Relaxed structures: Fm-3m SrCl2(110) on F-43m SiGe(110)

2 cells of SrCl2(110) on 3 of SiGe(110), with [001] along [1-1-2]; the film is strained by −2.7% and −2.7% in the plane and +2.9% along its normal. The learned potential PET-MAD placed the film on the substrate, for up to three pairs of terminations. DFT then relaxed up to 6 Å on each side of the interface, with the rest of the substrate held and the rest of the film rigid, and the same atoms of each slab alone.

The interface (32 Cl, 36 Ge, 6 H, 36 Si and 16 Sr atoms), relaxed in r2SCAN+rVV10:
126
Lattice="3.9106 5.5305 0 -7.8213 5.5305 0 0 0 57.6" pbc="T T F"
H 0.014 0.519 6.949
H -1.949 3.64 6.92
H 1.962 3.64 6.92
H -3.897 6.05 6.949
H 0.014 6.05 6.949
H -1.949 9.171 6.92
Si 0.007 1.399 8.157
Ge -1.948 2.748 8.172
Si -3.903 6.929 8.157
Si 0.007 6.929 8.157
Ge -5.858 8.278 8.172
Ge -1.948 8.278 8.172
Si -5.86 4.153 10.091
Si -1.95 4.153 10.091
Si 1.961 4.153 10.091
Ge -7.814 5.533 10.092
Ge -3.903 5.533 10.092
Ge 0.007 5.533 10.092
Si 0.003 1.384 12.045
Ge -1.952 2.767 12.046
Si -3.908 6.914 12.045
Si 0.003 6.914 12.045
Ge -5.862 8.297 12.046
Ge -1.952 8.297 12.046
Ge 0 0 14
Si -5.866 4.148 14
Si -1.955 4.148 14
Si 1.955 4.148 14
Ge -3.911 5.53 14
Ge 0 5.531 14
Si 0 1.383 15.956
Ge -1.955 2.765 15.956
Ge 1.955 2.765 15.956
Si -3.911 6.913 15.956
Si 0 6.913 15.956
Ge -1.955 8.296 15.956
Ge 0 0 17.911
Si -5.866 4.148 17.911
Si -1.955 4.148 17.911
Si 1.955 4.148 17.911
Ge -3.911 5.53 17.911
Ge 0 5.531 17.911
Si 0 1.383 19.866
Ge -1.955 2.765 19.866
Ge 1.955 2.765 19.866
Si -3.911 6.913 19.866
Si 0 6.913 19.866
Ge -1.955 8.296 19.866
Ge 0 0 21.822
Si -5.866 4.148 21.822
Si -1.955 4.148 21.822
Si 1.955 4.148 21.822
Ge -3.911 5.53 21.822
Ge 0 5.531 21.822
Si 0 1.383 23.777
Ge -1.955 2.765 23.777
Ge 1.955 2.765 23.777
Si -3.911 6.913 23.777
Si 0 6.913 23.777
Ge -1.955 8.296 23.777
Si 1.947 4.144 25.74
Si -5.866 4.152 25.741
Si -1.959 4.159 25.72
Ge -3.914 5.542 25.736
Ge -0.004 5.538 25.739
Ge 3.907 5.532 25.752
Ge -1.968 2.712 27.667
Si -3.872 6.879 27.719
Si -0.031 6.919 27.693
Ge -5.865 8.217 27.703
Ge -1.967 8.31 27.713
Si -0.038 1.329 27.755
Si -1.978 4.551 29.121
Si 2.005 4.534 29.165
Si -5.86 4.355 29.51
Ge -3.893 5.724 29.843
Ge 0.012 5.694 29.779
Ge 0.012 0.207 29.928
Cl -2.016 8.833 31.513
Cl -0.002 3.451 32.718
Sr -0.945 6.22 32.853
Sr -4.936 9.178 32.889
Cl 1.89 6.31 33.079
Cl -3.861 6.484 33.152
Cl -0.151 7.969 35.216
Cl -3.631 10.477 35.218
Sr -0.924 2.265 35.282
Cl -1.748 5.044 35.482
Cl -5.835 7.981 35.497
Sr -4.684 5.247 35.552
Cl 0.148 3.796 37.935
Cl -3.763 6.561 37.935
Sr -0.813 6.585 37.934
Cl 2.137 6.61 37.935
Sr -4.723 9.35 37.934
Cl -1.774 9.375 37.935
Sr -0.813 2.437 40.466
Sr -4.723 5.202 40.466
Cl -1.774 5.227 40.466
Cl 0.148 7.944 40.466
Cl -5.684 7.992 40.466
Cl -3.763 10.709 40.466
Cl 0.148 3.796 42.998
Cl -3.763 6.561 42.998
Sr -0.813 6.585 42.998
Cl 2.137 6.61 42.998
Sr -4.723 9.35 42.998
Cl -1.774 9.375 42.998
Sr -0.813 2.437 45.529
Sr -4.723 5.202 45.529
Cl -1.774 5.227 45.53
Cl 0.148 7.944 45.53
Cl -5.684 7.992 45.53
Cl -3.763 10.709 45.53
Cl 0.161 3.816 48.017
Cl -3.75 6.582 48.017
Cl 2.125 6.596 48.02
Cl -1.785 9.361 48.02
Sr -0.812 6.588 48.171
Sr -4.723 9.353 48.171
Sr -0.814 2.443 50.348
Sr -4.724 5.208 50.348
Cl -1.797 5.2 50.667
Cl -5.708 7.966 50.667
Cl 0.17 7.98 50.669
Cl -3.74 10.745 50.669

The strained slab of Fm-3m SrCl2(110) alone (32 Cl and 16 Sr atoms), relaxed in r2SCAN+rVV10:
48
Lattice="3.9106 5.5305 0 -7.8213 5.5305 0 0 0 32" pbc="T T F"
Cl 0.158 3.804 7.067
Cl -3.751 6.572 7.064
Cl 2.103 6.555 7.061
Cl -1.808 9.328 7.063
Sr -0.827 6.567 7.386
Sr -4.734 9.329 7.388
Sr -0.822 2.413 9.554
Sr -4.731 5.178 9.566
Cl -1.797 5.186 9.714
Cl -5.706 7.949 9.715
Cl 0.151 7.936 9.717
Cl -3.761 10.702 9.717
Cl 0.139 3.77 12.204
Cl -3.772 6.535 12.204
Sr -0.822 6.558 12.204
Cl 2.128 6.584 12.205
Sr -4.732 9.324 12.204
Cl -1.783 9.349 12.205
Sr -0.822 2.411 14.736
Sr -4.732 5.176 14.736
Cl -1.783 5.201 14.736
Cl 0.139 7.918 14.736
Cl -5.694 7.966 14.736
Cl -3.772 10.683 14.736
Cl 0.139 3.77 17.268
Cl -3.772 6.535 17.268
Sr -0.822 6.558 17.268
Cl 2.128 6.584 17.268
Sr -4.732 9.324 17.268
Cl -1.783 9.349 17.268
Sr -0.822 2.411 19.799
Sr -4.732 5.176 19.799
Cl -1.783 5.201 19.8
Cl 0.139 7.918 19.8
Cl -5.694 7.966 19.8
Cl -3.772 10.683 19.8
Cl 0.151 3.79 22.287
Cl -3.759 6.556 22.287
Cl 2.116 6.57 22.29
Cl -1.795 9.335 22.29
Sr -0.821 6.562 22.441
Sr -4.732 9.327 22.441
Sr -0.823 2.416 24.618
Sr -4.733 5.182 24.618
Cl -1.806 5.174 24.937
Cl -5.717 7.939 24.937
Cl 0.161 7.954 24.939
Cl -3.75 10.719 24.939
